Relaxed surfaces of TaTiMg4N6 (C2)

Miller indices refer to the conventional cell with roughly a = 5.3 Å, b = 9.1 Å, c = 5.3 Å, beta = 109.5°. A slab's termination, or an adsorbate's site, needn't be the most stable one. Unless it was free, the lattice is the bulk crystal's, which may come from another functional.

A (10-1) slab (20 Mg, 30 N, 5 Ta and 5 Ti atoms), relaxed in r2SCAN with the first 24 atoms held:
60
Lattice="6.13 0 0 0 9.181 0 0 0 25.7538" pbc="T T F"
N 4.488 0 11.847
N 1.567 2.987 11.796
N 1.563 6.185 11.789
N 1.613 0 11.902
Ti 3.05 1.546 11.874
Mg 6.115 1.491 11.874
Mg 3.05 4.591 11.874
Mg 6.115 4.618 11.874
Ta 3.05 7.649 11.874
Mg 6.115 7.666 11.874
N 4.534 2.987 11.953
N 4.538 6.185 11.96
Mg 1.51 0.028 14.044
Mg 4.575 0 14.044
N 3.088 1.594 13.958
Mg 1.51 3.076 14.044
Ta 4.575 3.058 14.044
N 6.013 4.59 14.016
Mg 1.51 6.082 14.044
Ti 4.575 6.136 14.044
N 3.092 7.578 13.965
N 6.063 1.594 14.129
N 3.138 4.59 14.071
N 6.059 7.578 14.122
N 4.718 0.114 7.431
N 1.416 2.977 7.44
N 4.634 6.134 7.408
Mg 2.906 4.843 7.503
N 1.445 6.28 7.503
N 1.432 9.145 7.519
Ti 0.194 1.327 7.646
Mg 2.969 1.37 7.577
Mg 0.112 4.694 7.557
Mg 3.043 7.668 7.569
Ta 6.053 7.543 7.663
N 0.034 1.574 9.547
N 2.952 4.586 9.607
N 6.12 7.569 9.59
Mg 4.558 0.057 9.712
N 3.028 1.626 9.701
N 0.057 4.543 9.691
Mg 4.574 6.038 9.728
Ta 1.544 3.089 9.766
Ti 1.565 6.152 9.807
N 2.979 7.558 9.765
Mg 1.537 9.165 9.765
Mg 4.603 3.076 9.888
Ti 0.07 1.674 16.075
Mg 3.07 7.728 16.132
Ta 5.96 7.823 16.126
Mg 3.024 1.49 16.188
N 4.648 2.915 16.156
Mg 3.137 4.413 16.223
Mg 6.044 4.496 16.203
N 4.66 6.17 16.244
N 1.446 2.99 16.3
N 1.417 9.082 16.254
N 4.639 9.165 16.265
N 0.228 7.365 18.409
N 0.318 7.217 19.499

A (10-1) slab (20 Mg, 30 N, 5 Ta and 5 Ti atoms), relaxed in r2SCAN:
60
Lattice="6.13 0 0 0 9.181 0 0 0 23.7486" pbc="T T F"
N 4.676 6.205 7.436
Mg 3.058 1.49 7.529
N 4.678 2.954 7.463
Mg 3.128 4.602 7.511
Mg 6.121 4.582 7.513
N 1.402 9.164 7.463
N 4.686 9.178 7.543
N 1.474 2.967 7.61
N 1.482 6.202 7.597
Mg 3.069 7.663 7.566
Ti 6.062 1.574 7.655
Ta 6.111 7.644 7.661
N 0.028 1.589 9.601
N 0.029 7.601 9.607
Mg 1.533 0.007 9.705
Mg 4.556 0.034 9.717
Ta 1.546 3.078 9.714
Mg 4.593 3.083 9.704
N 0.103 4.592 9.732
N 2.964 4.597 9.667
Ti 1.577 6.101 9.722
Mg 4.6 6.076 9.705
N 3.008 1.596 9.791
N 3.009 7.577 9.785
N 4.49 0 11.847
N 1.562 2.987 11.794
N 1.556 6.189 11.78
N 1.611 0 11.901
Mg 6.115 1.489 11.874
Ti 3.05 1.554 11.874
Mg 3.05 4.593 11.874
Mg 6.115 4.619 11.874
Ta 3.05 7.656 11.874
Mg 6.115 7.672 11.874
N 4.538 2.987 11.954
N 4.545 6.189 11.968
Mg 1.545 0.034 14.032
Mg 4.567 0.007 14.043
N 3.092 1.596 13.957
Mg 1.508 3.083 14.045
Ta 4.554 3.078 14.035
N 5.997 4.592 14.016
Mg 1.501 6.076 14.044
Ti 4.524 6.101 14.026
N 3.091 7.577 13.963
N 6.073 1.589 14.147
N 3.137 4.597 14.081
N 6.072 7.601 14.142
Ti 0.039 1.574 16.094
N 4.627 2.967 16.139
Ta 6.12 7.644 16.087
Mg 3.043 1.49 16.22
Mg 2.972 4.602 16.238
Mg 6.11 4.582 16.236
N 4.619 6.202 16.151
Mg 3.032 7.663 16.183
N 1.414 9.178 16.206
N 1.423 2.954 16.286
N 1.425 6.205 16.313
N 4.699 9.164 16.285

A (131) slab (20 Mg, 30 N, 5 Ta and 5 Ti atoms), relaxed in r2SCAN with the first 24 atoms held:
60
Lattice="6.8544 0 0 2.766 8.2248 0 0 0 25.7378" pbc="T T F"
N 5.826 0.268 11.628
N 4.416 3.137 11.647
Mg 3.78 1.034 11.714
Mg 6.516 2.408 11.725
Ti 2.407 3.779 11.725
N 7.324 4.508 11.697
Mg 5.145 5.153 11.734
N 3.009 5.775 11.728
Ta 7.91 6.517 11.712
Mg 3.826 7.879 11.686
N 1.74 1.805 11.791
N 5.91 7.156 11.781
N 2.413 3.699 13.794
N 7.858 6.568 13.812
Mg 5.821 0.359 13.899
N 3.685 0.981 13.894
Ta 1.732 1.723 13.878
N 6.586 2.362 13.947
Mg 4.502 3.085 13.852
Mg 7.222 4.465 13.88
Mg 3.103 5.839 13.891
Ti 5.849 7.21 13.89
N 3.912 7.939 13.862
N 5.182 5.236 13.957
N 3.111 8.005 8.199
N 4.018 7.84 8.938
N 3.818 1.044 9.501
N 6.393 2.287 9.498
Mg 7.24 4.417 9.55
N 5.131 5.049 9.455
Mg 5.968 7.055 9.52
Ti 5.578 0.43 9.63
Mg 1.741 1.831 9.632
N 2.51 3.691 9.575
Mg 3.038 5.669 9.56
N 7.994 6.612 9.581
Ta 4.508 3.189 9.684
Mg 3.789 1.057 15.922
Ti 6.497 2.446 15.919
N 1.658 1.791 16.032
Mg 2.402 3.765 16.033
Ta 5.208 5.144 15.97
Mg 7.932 6.538 16.009
N 5.872 7.13 16.02
Mg 3.883 7.909 16.007
N 4.59 3.112 16.066
N 7.098 4.391 16.14
N 5.875 0.413 16.205
N 3.141 5.78 16.188
Ta 6.161 0.259 18.139
Ti 3.138 5.639 18.105
Mg 1.51 1.981 18.17
Mg 4.519 3.253 18.235
N 5.037 5.22 18.204
Mg 5.815 7.08 18.167
N 2.434 3.854 18.337
Mg 7.197 4.586 18.304
N 3.902 7.988 18.267
N 7.946 6.74 18.411
N 6.271 2.217 18.478
